Relaxed structures: Ag(111) on Ga2O3(010) (β-gallia structure)

The metal film is strained to fit the substrate, and the learned potential PET-MAD placed it. DFT then relaxed the substrate's upper half and the film's two nearest planes, with the rest of the film rigid.

The substrate's slab alone (48 Ga and 72 O atoms), relaxed in r2SCAN+rVV10:
120
Lattice="-1.3679 5.6304 0 -23.0365 -5.6304 0 0 0 28.2028" pbc="T T F"
O -24.006 -1.414 5.524
O -11.804 -1.414 5.524
O -20.525 -0.578 5.501
O -8.323 -0.578 5.501
O -16.081 0.574 5.5
O -3.879 0.575 5.5
O -12.6 1.412 5.524
O -0.398 1.412 5.524
O -19.581 -3.049 5.566
O -15.657 -2.587 5.566
O -8.747 2.581 5.566
O -4.823 3.044 5.566
Ga -18.702 -4.513 5.842
Ga -16.534 -1.121 5.843
Ga -22.324 -0.947 5.85
Ga -10.122 -0.947 5.85
Ga -14.282 0.945 5.849
Ga -2.08 0.945 5.849
Ga -7.867 1.117 5.842
Ga -5.7 4.509 5.843
Ga -22.439 -3.985 7.02
Ga -12.8 -1.646 7.02
Ga -11.604 1.645 7.02
Ga -1.965 3.984 7.02
Ga -15.487 -3.667 7.068
Ga -19.751 -1.966 7.067
O -17.896 -1.298 7.073
O -5.693 -1.298 7.073
O -18.71 1.295 7.074
O -6.508 1.295 7.074
Ga -4.653 1.963 7.068
Ga -8.916 3.665 7.067
O -21.756 -2.232 7.177
O -9.554 -2.232 7.177
O -14.159 -0.401 7.186
O -1.957 -0.401 7.186
O -22.448 0.399 7.186
O -10.246 0.399 7.186
O -14.849 2.23 7.177
O -2.647 2.23 7.177
O -23.347 -4.171 8.649
O -19.561 -3.133 8.649
O -15.678 -2.498 8.649
O -11.892 -1.46 8.649
Ga -16.916 -1.15 8.649
Ga -4.714 -1.149 8.649
Ga -22.253 -0.875 8.649
Ga -10.05 -0.875 8.649
O -20.263 -0.622 8.649
O -8.061 -0.622 8.649
O -16.343 0.622 8.649
O -4.141 0.622 8.649
Ga -14.354 0.874 8.649
Ga -2.152 0.874 8.649
Ga -19.691 1.15 8.649
Ga -7.489 1.15 8.649
O -12.513 1.46 8.649
O -8.727 2.498 8.649
O -4.843 3.133 8.649
O -1.057 4.171 8.649
Ga -22.348 -3.972 10.142
Ga -15.464 -3.692 10.11
Ga -19.775 -1.939 10.109
Ga -12.889 -1.661 10.142
Ga -11.514 1.659 10.142
Ga -4.63 1.939 10.11
Ga -8.941 3.692 10.109
Ga -2.055 3.969 10.142
O -21.763 -2.199 10.19
O -9.561 -2.199 10.19
O -17.939 -1.361 10.161
O -5.736 -1.361 10.161
O -14.079 -0.27 10.191
O -1.877 -0.27 10.191
O -22.528 0.269 10.191
O -10.326 0.269 10.191
O -18.669 1.36 10.161
O -6.466 1.36 10.161
O -14.844 2.198 10.19
O -2.642 2.198 10.19
O -19.576 -3.212 11.593
O -15.664 -2.42 11.594
O -20.268 -0.577 11.609
O -8.066 -0.577 11.609
O -16.339 0.575 11.61
O -4.137 0.575 11.61
O -8.741 2.419 11.593
O -4.829 3.21 11.594
O -23.309 -4.104 11.739
O -11.931 -1.528 11.741
O -12.474 1.526 11.739
O -1.097 4.102 11.741
Ga -17.015 -1.172 11.786
Ga -4.813 -1.172 11.786
Ga -22.278 -0.876 11.776
Ga -10.076 -0.876 11.776
Ga -14.329 0.873 11.775
Ga -2.127 0.873 11.775
Ga -19.592 1.171 11.786
Ga -7.39 1.171 11.786
Ga -15.546 -3.769 12.923
Ga -19.693 -1.863 12.923
Ga -4.712 1.861 12.923
Ga -8.859 3.767 12.923
Ga -21.94 -3.932 12.95
Ga -13.301 -1.701 12.951
Ga -11.105 1.698 12.95
Ga -2.467 3.93 12.951
O -21.495 -2.229 13.281
O -9.293 -2.228 13.281
O -18.015 -1.404 13.276
O -5.813 -1.404 13.276
O -14.177 -0.242 13.257
O -1.974 -0.242 13.257
O -22.43 0.24 13.257
O -10.228 0.24 13.257
O -18.593 1.404 13.276
O -6.391 1.404 13.276
O -15.113 2.227 13.282
O -2.911 2.227 13.282

The strained film alone (80 Ag atoms), relaxed in r2SCAN+rVV10:
80
Lattice="-1.3679 5.6304 0 -23.0365 -5.6304 0 0 0 28.2028" pbc="T T F"
Ag -21.389 -3.862 15.546
Ag -16.782 -2.736 15.546
Ag -19.427 -1.891 15.546
Ag -12.174 -1.61 15.546
Ag -22.073 -1.047 15.546
Ag -14.82 -0.765 15.546
Ag -7.567 -0.484 15.546
Ag -17.466 0.079 15.546
Ag -10.213 0.361 15.546
Ag -2.96 0.642 15.546
Ag -20.111 0.924 15.546
Ag -12.858 1.205 15.546
Ag -5.606 1.487 15.546
Ag -15.504 2.05 15.546
Ag -8.251 2.331 15.546
Ag -0.998 2.613 15.546
Ag -10.897 3.176 15.546
Ag -3.644 3.457 15.546
Ag -6.29 4.302 15.546
Ag -1.682 5.428 15.546
Ag -19.787 -3.47 17.925
Ag -22.433 -2.625 17.925
Ag -15.18 -2.344 17.925
Ag -17.825 -1.499 17.925
Ag -10.573 -1.217 17.925
Ag -20.471 -0.655 17.925
Ag -13.218 -0.373 17.925
Ag -5.965 -0.091 17.925
Ag -23.117 0.19 17.925
Ag -15.864 0.472 17.925
Ag -8.611 0.753 17.925
Ag -1.358 1.035 17.925
Ag -18.509 1.316 17.925
Ag -11.257 1.598 17.925
Ag -4.004 1.879 17.925
Ag -13.902 2.442 17.925
Ag -6.649 2.724 17.925
Ag -9.295 3.568 17.925
Ag -2.042 3.85 17.925
Ag -4.688 4.694 17.925
Ag -22.79 -4.2 20.311
Ag -18.183 -3.074 20.311
Ag -20.828 -2.23 20.311
Ag -13.575 -1.948 20.311
Ag -23.474 -1.385 20.311
Ag -16.221 -1.104 20.311
Ag -8.968 -0.822 20.311
Ag -18.866 -0.259 20.311
Ag -11.614 0.023 20.311
Ag -4.361 0.304 20.311
Ag -21.512 0.586 20.311
Ag -14.259 0.867 20.311
Ag -7.006 1.149 20.311
Ag -16.905 1.712 20.311
Ag -9.652 1.993 20.311
Ag -2.399 2.275 20.311
Ag -12.298 2.838 20.311
Ag -5.045 3.119 20.311
Ag -7.69 3.964 20.311
Ag -3.083 5.09 20.311
Ag -21.254 -3.825 22.664
Ag -16.647 -2.699 22.664
Ag -19.292 -1.854 22.664
Ag -12.039 -1.573 22.664
Ag -21.938 -1.01 22.664
Ag -14.685 -0.728 22.664
Ag -7.432 -0.447 22.664
Ag -17.331 0.116 22.664
Ag -10.078 0.398 22.664
Ag -2.825 0.679 22.664
Ag -19.976 0.961 22.664
Ag -12.723 1.242 22.664
Ag -5.47 1.524 22.664
Ag -15.369 2.087 22.664
Ag -8.116 2.368 22.664
Ag -0.863 2.65 22.664
Ag -10.762 3.213 22.664
Ag -3.509 3.495 22.664
Ag -6.154 4.339 22.664
Ag -1.547 5.465 22.664
